Relaxed structures from a DFT study of an O vacancy near the interface of amorphous Al2O3 on bixbyite In2O3(001)

They can include metastable forms and reference structures, such as a clean host or a free molecule. Learned potentials proposed many of the starting structures, and made any amorphous part.

A periodic cell (Al44In48O137, charge +2), relaxed in r2SCAN:
229
Lattice="10.1571 0 0 0 10.1571 0 0 0 26.5713" pbc="T T T"
O 6.461 4.019 0.165
O 1.98 4.567 0.291
In 7.924 2.742 1.128
In 0.091 4.997 1.134
In 2.614 7.717 1.09
In 7.608 7.808 1.086
In 0.195 9.853 1.063
In 5.397 0.743 1.234
In 2.702 2.849 1.265
In 5.4 5.467 1.298
O 6.191 9.136 1.994
O 9.35 1.28 2.08
O 4.216 4.05 2.235
O 1.192 6.456 2.215
O 4.025 6.809 2.338
O 3.694 1.289 2.42
O 1.743 9.222 2.38
O 8.746 4.172 2.5
O 6.826 6.418 2.519
O 9.053 8.701 2.46
O 6.554 1.802 2.649
O 1.374 3.668 2.695
In 7.852 0.162 3.336
In 2.66 5.255 3.39
In 9.985 2.709 3.722
In 0.451 7.797 3.702
In 5.535 7.808 3.672
In 4.94 2.715 3.786
In 2.678 0.178 3.994
In 7.792 5.261 4.082
O 3.996 8.744 4.741
O 1.373 1.72 4.816
O 6.455 3.715 4.83
O 9.096 6.837 4.812
O 6.79 9.216 4.799
O 8.759 1.298 4.866
O 3.67 4.147 4.914
O 1.722 6.385 4.905
O 4.107 1.352 5.218
O 6.309 6.468 5.226
O 1.252 9.139 5.19
O 9.21 4.059 5.267
In 0.159 0.511 6.239
In 2.689 2.715 6.247
In 2.67 7.798 6.24
In 7.748 7.796 6.226
In 5.223 9.987 6.211
In 7.78 2.72 6.252
In 5.23 4.928 6.269
In 0.151 5.602 6.26
O 6.332 1.378 7.162
O 1.268 4.054 7.203
O 4.093 6.458 7.197
O 9.182 9.13 7.167
O 3.64 9.232 7.532
O 1.721 1.286 7.574
O 9.116 1.734 7.636
O 6.796 4.139 7.559
O 8.718 6.371 7.551
O 6.4 8.768 7.6
O 4.026 3.673 7.665
O 1.332 6.834 7.658
In 7.752 0.175 8.41
In 2.676 5.249 8.448
In 0.495 2.705 8.777
In 5.56 2.707 8.787
In 4.861 7.806 8.762
In 9.939 7.792 8.78
In 2.666 0.167 9.119
In 7.761 5.254 9.105
O 6.411 6.836 9.828
O 6.777 1.28 9.933
O 4.004 1.731 9.922
O 9.101 3.66 9.856
O 1.322 8.764 9.896
O 8.713 9.217 9.939
O 1.707 4.122 9.98
O 3.631 6.387 9.959
O 6.355 4.065 10.299
O 9.18 6.436 10.326
O 4.079 9.15 10.314
O 1.235 1.355 10.357
In 5.185 0.526 11.329
In 2.667 2.669 11.347
In 7.771 2.705 11.277
In 0.121 4.873 11.296
In 5.237 5.604 11.275
In 2.667 7.817 11.304
In 7.721 7.793 11.287
In 0.111 9.985 11.33
O 4.13 4.022 12.164
O 6.272 9.127 12.239
O 1.219 6.423 12.302
O 9.158 1.355 12.38
O 6.412 1.804 12.634
O 8.73 4.113 12.62
O 6.784 6.363 12.594
O 1.341 3.635 12.746
O 4.011 6.866 12.677
O 9.09 8.749 12.665
O 1.663 9.163 12.695
O 3.611 1.287 12.835
In 2.714 5.259 13.34
In 7.658 0.114 13.446
In 4.907 2.719 13.848
In 0.4 7.69 13.824
In 9.968 2.712 13.898
In 5.5 7.744 13.918
In 7.838 5.306 14.131
In 2.567 0.046 14.284
O 3.807 4.253 14.805
O 8.887 6.974 14.885
O 6.949 8.961 14.916
O 4.138 8.994 15.012
O 1.042 1.388 15.069
O 6.667 3.565 15.091
O 8.662 1.119 15.22
O 5.789 1.209 15.195
O 1.975 6.25 15.173
O 6.087 6.161 15.243
O 9.303 4.162 15.287
O 1.117 8.872 15.517
Al 7.222 1.995 15.777
Al 7.967 8.054 15.967
Al 4.78 0.092 16.083
Al 10.111 0.164 16.089
O 3.342 1.133 16.208
Al 5.958 4.753 16.231
Al 2.989 4.919 16.217
O 1.559 3.853 16.458
Al 1.638 7.341 16.626
Al 1.925 2.048 16.683
Al 0.004 4.798 16.654
O 9.125 9.045 16.941
O 4.581 4.139 17.161
O 0.087 6.513 17.194
O 7.375 4.892 17.387
O 7.03 7.602 17.397
O 0.655 1.034 17.52
O 2.868 6.185 17.471
O 7.238 2.047 17.551
O 5.506 9.879 17.635
O 9.655 3.87 18.184
O 1.489 8.371 18.21
O 2.473 2.712 18.442
Al 7.914 3.482 18.365
Al 7.561 6.307 18.421
Al 9.853 8.1 18.361
Al 4.145 3.255 18.602
Al 5.833 8.285 18.616
Al 6.501 0.805 18.709
O 4.122 7.878 19.003
Al 1.008 3.522 19.106
Al 0.766 0.657 19.248
Al 3.234 6.172 19.2
O 5.035 1.872 19.4
O 6.251 6.622 19.511
O 8.907 6.917 19.459
Al 2.66 8.701 19.519
O 6.804 9.418 19.623
O 9.733 9.509 19.612
O 6.92 3.934 19.738
O 4.143 4.641 19.746
O 1.582 5.053 19.727
O 2.445 0.272 19.818
O 7.756 1.448 20.044
O 0.321 2.184 20.093
O 2.355 7.282 20.628
Al 4.009 1.062 20.736
Al 6.005 5.36 20.707
Al 8.25 9.827 20.65
Al 6.534 2.559 20.924
Al 8.551 6.787 21.242
Al 1.441 5.891 21.252
Al 9.273 2.245 21.462
O 3.94 9.481 21.527
O 3.183 2.52 21.577
Al 3.857 4.328 21.571
O 4.508 6.141 21.6
O 5.585 1.224 21.747
O 5.548 3.894 21.825
O 7.373 5.657 21.829
O 7.942 8.378 21.809
O 9.255 0.526 21.996
O 10.034 6.114 21.981
O 7.814 2.915 22.107
Al 4.085 7.721 22.206
O 0.165 3.359 22.425
O 2.335 4.782 22.374
Al 1.833 2.853 22.745
Al 2.996 9.97 22.957
O 1.613 0.907 23.066
Al 7.04 4.191 23.094
O 2.747 8.273 23.309
Al 0.039 0.142 23.419
Al 10.026 4.936 23.397
Al 7.037 8.27 23.367
Al 5.74 1.107 23.48
O 5.343 7.712 23.548
O 6.954 9.992 24.004
O 4.058 0.701 24.058
O 6.178 2.638 24.168
O 8.514 4.605 24.184
O 0.375 8.753 24.163
O 6.197 5.257 24.278
O 8.106 7.32 24.386
O 1.643 3.281 24.506
O 0.815 5.921 24.579
O 9.502 1.149 24.761
Al 4.904 6.356 24.86
Al 2.041 8.085 24.938
O 4.053 4.568 25.105
Al 2.302 5.01 25.201
Al 7.601 5.769 25.267
Al 7.992 0.355 25.372
Al 9.61 7.66 25.355
Al 0.443 2.397 25.514
Al 5.336 3.413 25.472
O 3.177 6.757 25.476
Al 3.193 0.818 25.655
O 3.086 9.283 26.026
O 6.066 6.742 26.277
O 8.699 9.125 26.257
O 1.613 1.363 26.441
O 4.297 2.038 26.373
O 0.904 8.011 26.435
O 7.044 1.171 26.547
O 9.595 3.321 26.558
O 8.83 6.332 26.566

A periodic cell (Al44In48O137, charge +2), relaxed in r2SCAN:
229
Lattice="10.1571 0 0 0 10.1571 0 0 0 26.5713" pbc="T T T"
O 6.541 4.13 0.174
O 3.852 9.666 0.2
O 2.05 4.556 0.301
In 2.797 7.895 1.02
In 7.939 2.774 1.134
In 0.295 9.953 1.129
In 5.359 0.632 1.225
In 0.17 5.011 1.159
In 7.693 7.83 1.182
In 2.77 2.881 1.334
In 5.466 5.539 1.349
O 9.38 1.339 2.104
O 1.292 6.531 2.147
O 6.347 9.165 2.123
O 4.275 4.128 2.263
O 4.104 6.889 2.383
O 1.807 9.264 2.42
O 3.736 1.391 2.515
O 8.792 4.205 2.498
O 9.152 8.753 2.493
O 6.556 1.805 2.614
O 6.906 6.437 2.581
O 1.412 3.738 2.719
In 7.87 0.197 3.346
In 2.736 5.339 3.369
In 10.025 2.744 3.728
In 0.533 7.818 3.684
In 5.595 7.839 3.724
In 4.986 2.736 3.788
In 2.73 0.218 4.028
In 7.849 5.279 4.111
O 1.402 1.754 4.833
O 6.5 3.733 4.842
O 9.159 6.865 4.822
O 4.047 8.78 4.783
O 8.792 1.328 4.877
O 3.708 4.185 4.924
O 1.772 6.415 4.905
O 6.846 9.251 4.866
O 1.299 9.165 5.213
O 4.15 1.388 5.271
O 9.254 4.079 5.287
O 6.361 6.487 5.267
In 0.192 0.532 6.239
In 2.724 2.749 6.246
In 7.798 7.821 6.24
In 5.262 10.009 6.237
In 7.815 2.736 6.259
In 5.26 4.946 6.273
In 0.198 5.632 6.256
In 2.707 7.826 6.251
O 6.371 1.399 7.186
O 1.298 4.08 7.223
O 4.122 6.475 7.216
O 9.226 9.151 7.19
O 1.752 1.314 7.588
O 9.147 1.75 7.648
O 6.822 4.151 7.574
O 8.756 6.383 7.565
O 6.438 8.783 7.635
O 3.673 9.249 7.561
O 4.052 3.696 7.687
O 1.369 6.853 7.672
In 7.787 0.189 8.413
In 2.703 5.263 8.457
In 0.524 2.722 8.776
In 5.582 2.716 8.785
In 4.888 7.818 8.767
In 9.962 7.799 8.783
In 2.681 0.181 9.123
In 7.784 5.263 9.106
O 6.425 6.831 9.836
O 6.799 1.285 9.939
O 4.021 1.748 9.946
O 9.123 3.669 9.863
O 1.335 8.776 9.902
O 1.735 4.131 10.012
O 3.653 6.384 9.983
O 8.727 9.221 9.951
O 6.362 4.065 10.316
O 9.198 6.444 10.341
O 4.085 9.152 10.33
O 1.245 1.367 10.374
In 5.206 0.524 11.312
In 7.79 2.705 11.272
In 0.138 4.876 11.304
In 5.25 5.601 11.28
In 2.671 7.816 11.3
In 7.725 7.791 11.283
In 0.113 9.991 11.323
In 2.673 2.671 11.364
O 6.271 9.121 12.238
O 4.141 4.027 12.252
O 1.239 6.416 12.305
O 9.168 1.355 12.396
O 6.424 1.794 12.62
O 8.75 4.11 12.614
O 6.782 6.355 12.596
O 4.005 6.862 12.695
O 9.076 8.76 12.664
O 1.65 9.155 12.688
O 1.386 3.637 12.811
O 3.6 1.287 12.851
In 7.653 0.115 13.45
In 2.744 5.264 13.374
In 4.918 2.69 13.831
In 0.362 7.675 13.788
In 9.972 2.698 13.903
In 5.49 7.758 13.901
In 7.825 5.279 14.133
In 2.527 0.038 14.275
O 8.862 6.955 14.86
O 6.915 8.963 14.91
O 4.014 4.367 14.985
O 4.102 8.999 15.015
O 0.998 1.34 15.093
O 6.617 3.536 15.07
O 5.776 1.194 15.161
O 1.891 6.178 15.15
O 8.627 1.091 15.251
O 9.261 4.119 15.271
O 6.122 6.203 15.252
O 1.067 8.823 15.493
Al 7.193 1.977 15.794
Al 7.895 7.995 15.934
Al 4.74 0.121 16.052
Al 10.058 0.106 16.106
Al 5.747 4.724 16.091
O 3.332 1.188 16.185
Al 2.869 4.94 16.211
O 1.523 3.809 16.433
Al 1.547 7.307 16.597
Al 1.865 1.993 16.709
Al 10.082 4.713 16.676
O 9.051 8.974 16.919
O 0.026 6.432 17.188
O 7.279 4.839 17.308
O 4.547 4.34 17.43
O 2.931 6.27 17.381
O 6.925 7.601 17.387
O 0.633 0.929 17.548
O 7.12 2.017 17.568
O 5.451 9.953 17.614
O 9.539 3.682 18.088
O 1.361 8.337 18.126
Al 7.794 3.465 18.334
Al 7.403 6.235 18.344
Al 9.734 8.035 18.345
O 2.367 2.628 18.445
Al 5.787 8.429 18.504
Al 4.016 3.159 18.727
Al 4.144 6.007 18.659
Al 6.412 0.831 18.786
O 4.128 7.896 18.932
Al 0.847 3.388 19.108
Al 0.746 0.546 19.298
O 5.899 6.31 19.251
O 8.684 6.887 19.423
Al 2.558 8.56 19.358
O 4.936 1.798 19.515
O 6.762 9.378 19.609
O 9.665 9.422 19.614
O 1.159 4.937 19.662
O 6.848 3.88 19.75
O 3.954 4.577 19.808
O 2.425 0.103 19.88
O 7.653 1.392 20.111
O 0.24 2.058 20.122
O 2.177 7.383 20.657
Al 8.22 9.82 20.671
Al 5.971 5.3 20.758
Al 3.914 0.919 20.972
Al 6.481 2.542 20.994
Al 1.362 5.839 21.054
Al 8.555 6.8 21.25
Al 9.282 2.214 21.561
O 3.149 2.514 21.632
Al 3.776 4.328 21.607
O 4.567 6.177 21.599
Al 3.563 7.561 21.726
O 4.12 9.311 21.652
O 7.368 5.662 21.757
O 7.906 8.378 21.813
O 5.542 1.238 21.886
O 5.501 3.903 21.864
O 9.284 0.486 22.031
O 10.035 6.146 21.963
O 7.805 2.936 22.144
O 2.285 4.94 22.29
O 0.218 3.307 22.483
Al 1.824 2.595 22.829
Al 7.086 4.286 23.131
O 1.683 0.9 23.27
Al 0.023 4.949 23.335
O 2.847 8.006 23.312
Al 0.175 0.084 23.418
Al 7.114 8.411 23.42
Al 4.138 9.19 23.447
Al 5.867 1.261 23.589
O 5.417 8.017 23.839
O 0.32 8.597 24.035
O 7.089 10.14 24
O 8.629 4.757 24.148
O 6.221 2.825 24.22
O 6.291 5.48 24.237
O 4.303 0.562 24.263
O 1.741 3.267 24.533
O 1.096 5.909 24.516
O 8.125 7.478 24.475
Al 1.809 7.591 24.67
O 9.582 1.116 24.787
Al 4.987 6.518 24.946
O 4.158 4.756 25.11
Al 2.401 4.843 25.212
Al 7.692 5.888 25.272
Al 8.053 0.457 25.424
Al 0.528 2.341 25.528
Al 9.56 7.919 25.472
Al 5.356 3.511 25.563
O 3.318 7.034 25.625
Al 3.333 0.855 25.772
O 1.059 8.216 26.309
O 4.274 2.263 26.365
O 6.183 6.809 26.361
O 8.736 9.262 26.373
O 1.683 1.292 26.471
O 7.005 1.253 26.525
O 9.675 3.311 26.555
O 8.966 6.445 26.566

A periodic cell (Al44In48O137, charge +2), relaxed in r2SCAN:
229
Lattice="10.1571 0 0 0 10.1571 0 0 0 26.5713" pbc="T T T"
O 9.526 3.367 0.015
O 6.322 3.958 0.245
O 2.035 4.693 0.306
In 2.664 7.802 1.02
In 5.193 0.625 1.064
In 0.229 10.005 1.112
In 7.818 2.74 1.151
In 2.689 2.874 1.236
In 0.098 4.998 1.19
In 7.627 7.819 1.151
In 5.416 5.484 1.36
O 6.187 9.145 2.003
O 9.278 1.343 2.093
O 1.2 6.532 2.167
O 4.168 4.092 2.253
O 4.027 6.854 2.334
O 3.654 1.333 2.388
O 1.755 9.261 2.35
O 8.695 4.189 2.508
O 9.071 8.764 2.465
O 6.434 1.752 2.566
O 6.842 6.435 2.57
O 1.33 3.713 2.658
In 7.761 0.196 3.308
In 2.657 5.297 3.367
In 4.918 2.71 3.744
In 9.952 2.733 3.718
In 0.447 7.823 3.686
In 5.523 7.829 3.683
In 2.674 0.203 3.983
In 7.781 5.27 4.116
O 3.981 8.762 4.747
O 1.35 1.745 4.8
O 6.435 3.706 4.819
O 9.096 6.854 4.813
O 6.774 9.229 4.814
O 8.723 1.308 4.853
O 3.648 4.159 4.909
O 1.711 6.403 4.892
O 4.092 1.363 5.208
O 6.297 6.477 5.248
O 1.247 9.16 5.175
O 9.202 4.069 5.281
In 0.142 0.526 6.222
In 2.678 2.729 6.237
In 2.663 7.811 6.237
In 7.745 7.81 6.228
In 5.211 10 6.215
In 7.763 2.721 6.25
In 5.212 4.924 6.262
In 0.151 5.616 6.26
O 6.32 1.384 7.17
O 1.263 4.067 7.217
O 4.084 6.463 7.203
O 9.184 9.14 7.17
O 3.638 9.237 7.54
O 1.717 1.292 7.57
O 9.113 1.743 7.632
O 6.789 4.147 7.56
O 8.719 6.383 7.556
O 6.399 8.779 7.609
O 4.019 3.674 7.669
O 1.334 6.844 7.659
In 7.756 0.178 8.411
In 2.677 5.253 8.456
In 0.501 2.704 8.78
In 5.561 2.714 8.789
In 4.867 7.804 8.763
In 9.943 7.801 8.782
In 2.669 0.175 9.123
In 7.767 5.258 9.105
O 6.422 6.84 9.836
O 6.788 1.287 9.93
O 4.011 1.74 9.941
O 9.113 3.667 9.858
O 1.331 8.766 9.902
O 8.722 9.223 9.948
O 1.725 4.117 10.005
O 3.646 6.375 9.975
O 6.356 4.064 10.31
O 9.196 6.437 10.329
O 4.087 9.151 10.319
O 1.243 1.359 10.372
In 5.208 0.522 11.325
In 7.793 2.703 11.277
In 0.142 4.88 11.309
In 5.258 5.606 11.288
In 2.677 7.813 11.307
In 7.741 7.791 11.298
In 0.122 9.978 11.345
In 2.681 2.669 11.371
O 4.155 4.027 12.258
O 1.252 6.415 12.309
O 6.291 9.127 12.252
O 9.176 1.351 12.398
O 6.433 1.8 12.62
O 8.761 4.107 12.616
O 6.804 6.354 12.598
O 4.032 6.87 12.694
O 9.108 8.741 12.684
O 1.676 9.15 12.704
O 3.631 1.289 12.847
O 1.397 3.642 12.805
In 2.766 5.268 13.374
In 7.674 0.116 13.475
In 0.418 7.667 13.848
In 4.943 2.693 13.861
In 9.995 2.697 13.914
In 5.526 7.758 13.921
In 7.854 5.291 14.14
In 2.572 0.036 14.284
O 8.908 6.946 14.899
O 6.974 8.946 14.931
O 4.04 4.357 15.003
O 4.159 9.013 15.022
O 1.042 1.34 15.066
O 6.654 3.546 15.103
O 1.933 6.223 15.146
O 5.853 1.191 15.162
O 8.677 1.095 15.258
O 9.285 4.135 15.273
O 6.155 6.205 15.257
O 1.15 8.836 15.545
Al 7.255 1.993 15.815
Al 7.957 7.999 15.981
Al 4.795 0.14 16.057
Al 10.117 0.104 16.112
O 3.392 1.222 16.138
Al 5.822 4.747 16.139
Al 2.866 4.953 16.174
O 1.536 3.814 16.375
Al 1.924 2.019 16.686
Al 10.12 4.758 16.666
Al 1.656 7.347 16.699
O 9.133 8.967 16.951
O 0.114 6.466 17.218
O 7.346 4.886 17.341
O 2.943 6.199 17.396
O 6.966 7.601 17.422
O 0.698 0.952 17.516
O 4.668 4.389 17.492
O 7.221 2.046 17.59
O 5.516 10.002 17.619
O 9.611 3.747 18.092
O 1.501 8.322 18.289
O 2.453 2.702 18.397
Al 7.872 3.51 18.353
Al 7.439 6.261 18.42
Al 9.856 8.015 18.392
Al 5.823 8.467 18.506
Al 4.206 6.018 18.648
Al 4.096 3.209 18.75
Al 6.503 0.851 18.785
O 4.179 7.862 18.759
Al 0.923 3.415 19.097
Al 0.784 0.532 19.25
O 5.955 6.333 19.36
O 5.038 1.854 19.502
O 8.762 6.865 19.468
Al 2.788 8.631 19.595
O 6.851 9.398 19.585
O 9.713 9.419 19.613
O 1.268 4.931 19.725
O 6.946 3.893 19.794
O 2.424 0.229 19.853
O 4.032 4.611 19.877
O 0.268 2.063 20.033
O 7.768 1.386 20.152
Al 8.292 9.78 20.664
Al 5.996 5.327 20.847
O 2.32 7.365 20.847
Al 3.968 0.855 20.912
Al 6.506 2.52 20.982
Al 1.472 5.845 21.108
O 4.133 9.201 21.065
Al 8.632 6.747 21.285
Al 9.277 2.167 21.433
O 3.199 2.443 21.702
Al 3.837 4.31 21.665
O 5.584 1.164 21.803
O 4.579 6.169 21.816
O 7.967 8.348 21.807
O 5.554 3.876 21.893
O 7.408 5.659 21.855
Al 3.736 7.732 21.925
O 9.457 0.483 22.026
O 10.112 6.085 21.995
O 7.837 2.862 22.152
O 0.215 3.215 22.398
O 2.279 4.757 22.371
Al 1.855 2.743 22.828
Al 7.164 4.168 23.141
Al 0.139 4.841 23.338
O 2.961 8.323 23.439
Al 7.146 8.348 23.389
Al 0.217 0.217 23.504
Al 5.81 1.112 23.509
O 1.771 1.115 23.797
O 5.502 7.88 23.961
O 0.297 8.7 24.023
O 7.094 10.051 23.964
O 4.355 0.41 24.197
O 6.194 2.677 24.188
O 8.733 4.676 24.151
O 6.371 5.247 24.351
O 8.177 7.399 24.428
O 1.438 3.505 24.522
O 1.149 6.045 24.462
Al 1.759 7.71 24.55
Al 4.182 8.847 24.703
O 9.464 1.177 24.791
Al 5.085 6.335 24.921
O 4.086 4.761 25.014
Al 2.336 4.913 25.202
Al 7.813 5.825 25.235
Al 3.017 0.993 25.34
Al 7.977 0.43 25.395
Al 0.356 2.426 25.521
Al 5.291 3.457 25.456
Al 9.563 7.912 25.453
O 3.508 7.208 25.559
O 4.049 2.275 26.144
O 1.071 8.187 26.244
O 8.721 9.247 26.338
O 3.662 9.653 26.336
O 6.221 6.702 26.362
O 6.913 1.175 26.514
O 1.522 1.403 26.491
O 8.98 6.439 26.565

A periodic cell (Al44In48O137, charge +2), relaxed in HSE06:
229
Lattice="10.1571 0 0 0 10.1571 0 0 0 26.5713" pbc="T T T"
O 6.473 4.091 0.162
O 1.925 4.45 0.233
O 3.825 9.643 0.254
In 2.736 7.865 1
In 7.87 2.733 1.133
In 0.215 9.902 1.12
In 0.109 4.964 1.161
In 7.632 7.806 1.183
In 5.32 0.607 1.263
In 2.753 2.89 1.338
In 5.407 5.52 1.325
O 9.33 1.302 2.102
O 1.241 6.488 2.129
O 6.311 9.135 2.137
O 4.227 4.127 2.27
O 4.051 6.871 2.365
O 1.747 9.235 2.398
O 3.686 1.389 2.522
O 8.745 4.168 2.491
O 9.103 8.719 2.48
O 6.51 1.776 2.633
O 6.848 6.403 2.555
O 1.375 3.721 2.71
In 7.838 0.175 3.359
In 2.694 5.323 3.377
In 9.995 2.719 3.725
In 0.501 7.796 3.673
In 5.555 7.816 3.725
In 4.949 2.729 3.801
In 2.691 0.201 4.021
In 7.818 5.264 4.103
O 1.378 1.743 4.833
O 6.473 3.722 4.841
O 9.131 6.845 4.811
O 4.019 8.774 4.773
O 8.771 1.315 4.873
O 3.683 4.174 4.925
O 1.742 6.413 4.894
O 6.815 9.229 4.863
O 1.273 9.153 5.197
O 4.121 1.372 5.265
O 9.23 4.071 5.272
O 6.343 6.474 5.253
In 0.178 0.526 6.242
In 2.689 7.821 6.247
In 7.78 7.811 6.239
In 5.243 10.005 6.238
In 2.707 2.738 6.253
In 7.799 2.731 6.26
In 5.244 4.938 6.276
In 0.176 5.62 6.255
O 6.36 1.393 7.179
O 1.29 4.078 7.22
O 4.109 6.472 7.208
O 9.21 9.146 7.182
O 1.739 1.306 7.589
O 9.141 1.748 7.64
O 6.816 4.152 7.567
O 8.75 6.386 7.561
O 6.425 8.783 7.627
O 3.661 9.24 7.556
O 4.046 3.693 7.682
O 1.355 6.846 7.655
In 7.779 0.186 8.41
In 2.698 5.266 8.454
In 0.519 2.721 8.78
In 5.585 2.722 8.787
In 4.883 7.814 8.768
In 9.967 7.804 8.78
In 2.687 0.183 9.127
In 7.79 5.263 9.107
O 6.433 6.834 9.83
O 6.808 1.299 9.925
O 4.031 1.746 9.939
O 9.135 3.683 9.863
O 1.345 8.771 9.908
O 8.742 9.224 9.938
O 1.73 4.139 10.002
O 3.653 6.395 9.974
O 6.376 4.074 10.306
O 9.22 6.447 10.333
O 4.09 9.158 10.324
O 1.264 1.373 10.367
In 5.218 0.529 11.307
In 7.806 2.719 11.266
In 0.166 4.898 11.316
In 5.261 5.61 11.279
In 2.687 7.821 11.316
In 7.746 7.794 11.277
In 0.132 9.997 11.316
In 2.693 2.692 11.359
O 4.147 4.046 12.221
O 6.304 9.133 12.214
O 9.188 1.367 12.379
O 1.257 6.428 12.383
O 6.443 1.798 12.599
O 8.781 4.117 12.606
O 6.814 6.36 12.583
O 4.033 6.871 12.686
O 9.106 8.768 12.651
O 1.672 9.177 12.69
O 3.628 1.31 12.843
O 1.412 3.66 12.799
In 7.681 0.122 13.422
In 2.774 5.284 13.435
In 4.952 2.724 13.802
In 0.394 7.734 13.824
In 10.01 2.708 13.884
In 5.531 7.746 13.895
In 7.886 5.295 14.126
In 2.566 0.051 14.272
O 4.075 4.41 14.901
O 8.916 6.963 14.87
O 6.961 8.964 14.876
O 6.717 3.545 15.022
O 4.163 9.026 14.967
O 1.023 1.346 15.068
O 8.657 1.078 15.222
O 5.796 1.242 15.153
O 6.194 6.195 15.241
O 9.363 4.152 15.256
O 2.101 6.192 15.303
O 1.141 8.825 15.525
Al 7.24 1.984 15.767
Al 7.927 8.006 15.919
Al 4.773 0.143 16.017
Al 10.098 0.094 16.083
Al 5.818 4.695 16.062
O 3.333 1.153 16.18
Al 3.064 4.905 16.328
O 1.627 3.819 16.433
Al 1.885 1.998 16.692
Al 0.05 4.737 16.651
Al 1.697 7.272 16.716
O 9.104 8.957 16.909
O 4.589 4.023 17.199
O 0.134 6.437 17.215
O 7.298 4.848 17.305
O 6.944 7.634 17.366
O 0.629 0.945 17.512
O 7.227 2.029 17.547
O 3.09 6.195 17.603
O 5.522 9.976 17.555
O 9.617 3.767 18.102
O 1.431 8.304 18.239
Al 7.867 3.495 18.309
Al 7.387 6.261 18.313
Al 9.789 8.012 18.333
O 2.376 2.607 18.445
Al 5.79 8.456 18.466
Al 4.056 3.11 18.581
Al 6.478 0.844 18.725
Al 0.91 3.429 19.13
O 4.152 8.074 19.053
Al 0.718 0.571 19.246
Al 4.035 6.231 19.169
O 5.908 6.338 19.233
O 4.972 1.779 19.428
O 8.689 6.871 19.404
Al 2.559 8.611 19.557
O 6.766 9.403 19.577
O 9.665 9.424 19.602
O 6.911 3.866 19.743
O 4.075 4.449 19.72
O 2.38 0.189 19.846
O 1.332 4.912 19.805
O 7.68 1.401 20.101
O 0.222 2.08 20.089
Al 8.196 9.785 20.642
Al 6.002 5.239 20.679
Al 3.933 0.97 20.78
O 2.301 7.398 20.84
Al 6.471 2.518 20.97
Al 1.449 5.876 21.179
O 4.448 6.202 21.232
Al 8.528 6.774 21.225
Al 9.192 2.198 21.459
Al 3.76 4.207 21.477
O 3.111 2.439 21.581
O 3.875 9.489 21.649
O 5.499 1.227 21.808
O 5.476 3.908 21.842
O 7.316 5.665 21.774
O 7.85 8.344 21.786
O 9.168 0.485 21.996
O 10.021 6.121 21.951
O 7.76 2.924 22.132
Al 3.879 7.668 22.086
O 2.34 4.77 22.347
O 0.121 3.307 22.423
Al 1.758 2.72 22.723
O 1.528 0.816 23.056
Al 7.007 4.209 23.12
Al 2.921 9.891 23.079
Al 10.03 4.921 23.311
Al 6.901 8.264 23.333
Al 10.107 0.056 23.399
O 5.221 7.616 23.437
O 2.646 8.196 23.364
Al 5.628 1.1 23.541
O 0.158 8.592 24.025
O 6.844 9.982 24.02
O 3.971 0.608 24.198
O 6.093 2.65 24.182
O 8.525 4.71 24.152
O 6.176 5.263 24.312
O 1.02 5.851 24.449
O 7.952 7.407 24.442
O 1.624 3.148 24.484
Al 1.716 7.549 24.701
O 9.446 1.082 24.752
Al 4.861 6.426 24.887
Al 2.284 4.741 25.147
O 4.027 4.683 25.064
Al 7.567 5.823 25.291
Al 7.887 0.39 25.379
Al 9.409 7.88 25.431
Al 0.424 2.285 25.538
Al 5.313 3.502 25.485
O 3.219 6.972 25.601
Al 3.293 0.827 25.852
O 6.061 6.766 26.299
O 0.948 8.16 26.285
O 8.622 9.223 26.344
O 1.59 1.204 26.421
O 4.226 2.247 26.387
O 6.939 1.205 26.547
O 8.857 6.414 26.544
O 9.582 3.267 26.551
